Relaxed structures: Al0.875Ga0.125P0.75Sb0.25/Al0.9375Ga0.0625As on AlAs0.625P0.375(001)

Each layer is strained to the substrate's lattice, and an alloy is one quasirandom cell.

Bulk Al0.875Ga0.125P0.75Sb0.25, strained in its (001) plane (14 Al, 2 Ga, 12 P and 4 Sb atoms), relaxed in r2SCAN+rVV10:
32
Lattice="7.9055 0 0 0 7.9055 0 0 0 11.326" pbc="T T T"
Al 3.808 0.002 0.586
Al 0.15 3.973 0.575
Ga 3.803 3.955 0.631
Al 0.129 7.884 0.558
P 1.942 3.978 2.075
Sb 5.948 3.984 2.089
P 1.949 7.876 2.074
Sb 5.939 7.871 2.082
Al 1.861 1.993 3.367
Al 1.958 5.902 3.494
Al 6.113 1.969 3.678
Al 5.918 5.932 3.799
P 0.127 2.006 5.009
Sb 3.896 1.996 4.984
P 0.073 5.903 4.994
P 3.858 5.881 4.991
Al 0.162 7.898 6.295
Al 0.038 3.967 6.419
Al 3.767 7.752 6.403
Al 3.933 4.076 6.534
P 1.956 3.973 7.829
P 5.955 3.982 7.832
P 1.937 7.882 7.845
Sb 5.939 7.903 7.807
Al 1.975 1.989 9.147
Al 1.961 5.916 9.176
Al 5.922 2.121 9.316
Ga 5.948 5.825 9.328
P 0.061 1.996 10.571
P 3.882 2.005 10.578
P 0.067 5.91 10.572
P 3.892 5.905 10.581

A superlattice of the two layers (44 Al, 24 As, 4 Ga, 17 P and 7 Sb atoms), relaxed in r2SCAN:
96
Lattice="7.9055 0 0 0 7.9055 0 0 0 34.205" pbc="T T T"
Al 0.127 3.988 0.591
Al 0.139 7.862 0.627
Ga 3.828 3.948 0.674
Al 3.791 7.903 0.686
P 1.935 3.981 2.084
Sb 5.958 3.988 2.143
Sb 5.945 7.862 2.142
P 1.937 7.869 2.154
Al 1.853 2.007 3.404
Al 1.954 5.885 3.54
Al 6.121 1.968 3.72
Al 5.919 5.929 3.854
P 0.129 2.009 5.05
Sb 3.896 2 5.008
P 0.074 5.897 5.038
P 3.855 5.876 5.031
Al 0.163 7.897 6.326
Al 3.765 7.756 6.427
Al 0.036 3.965 6.455
Al 3.932 4.072 6.565
Sb 5.936 -0.001 7.831
P 1.956 3.972 7.852
P 5.954 3.98 7.855
P 1.939 7.885 7.868
Al 1.974 1.991 9.164
Al 1.963 5.916 9.19
Al 5.922 2.125 9.337
Ga 5.948 5.822 9.347
P 0.065 2.004 10.584
P 3.879 2.011 10.589
P 0.071 5.906 10.582
P 3.889 5.903 10.592
Al 3.807 0.006 11.906
Al 0.163 3.976 11.919
Al 0.127 7.886 11.877
Ga 3.789 3.956 11.972
P 1.942 3.981 13.442
Sb 5.946 3.986 13.402
P 1.948 7.88 13.38
Sb 5.937 7.876 13.39
Al 1.858 1.964 14.702
Al 1.963 5.943 14.826
Al 6.104 1.973 14.98
Al 5.919 5.936 15.096
P 0.106 1.973 16.318
Sb 3.901 1.973 16.304
P 0.06 5.935 16.299
P 3.879 5.936 16.308
Al 0.049 3.965 17.649
Al 0.046 7.896 17.658
Al 3.917 4.094 17.778
Al 3.919 7.768 17.788
As 5.967 3.979 19.099
As 5.968 7.879 19.108
As 1.945 3.98 19.184
As 1.945 7.878 19.189
Al 5.933 1.978 20.519
Al 1.976 1.978 20.572
Al 1.943 5.928 20.628
Al 5.97 5.927 20.571
As 3.969 1.977 21.977
As 7.893 1.977 21.986
As 3.97 5.928 21.985
As 7.894 5.928 22.055
Al 3.959 0 23.415
Al 7.902 0.015 23.44
Al 7.902 3.937 23.442
Al 3.959 3.952 23.416
As 1.984 0.004 24.854
As 5.924 0.008 24.855
As 1.984 3.947 24.854
As 5.924 3.943 24.856
Al 1.98 1.976 26.291
Al 5.927 1.975 26.285
Al 1.977 5.928 26.281
Ga 5.928 5.928 26.275
As 3.961 1.976 27.709
As 7.898 1.975 27.713
As 3.957 5.926 27.711
As 7.9 5.927 27.712
Al 3.968 0.003 29.131
Al 3.971 3.947 29.135
Al 7.886 3.95 29.143
Al 7.887 7.905 29.142
As 1.983 0.003 30.529
As 1.98 3.945 30.528
As 5.919 0.004 30.598
As 5.922 3.944 30.607
Al 1.997 5.926 31.931
Al 1.973 1.975 31.957
Al 5.909 5.931 32.031
Al 5.921 1.97 32.055
As 0.042 1.964 33.433
As 3.897 1.966 33.446
As 0.049 5.935 33.358
As 3.903 5.933 33.441
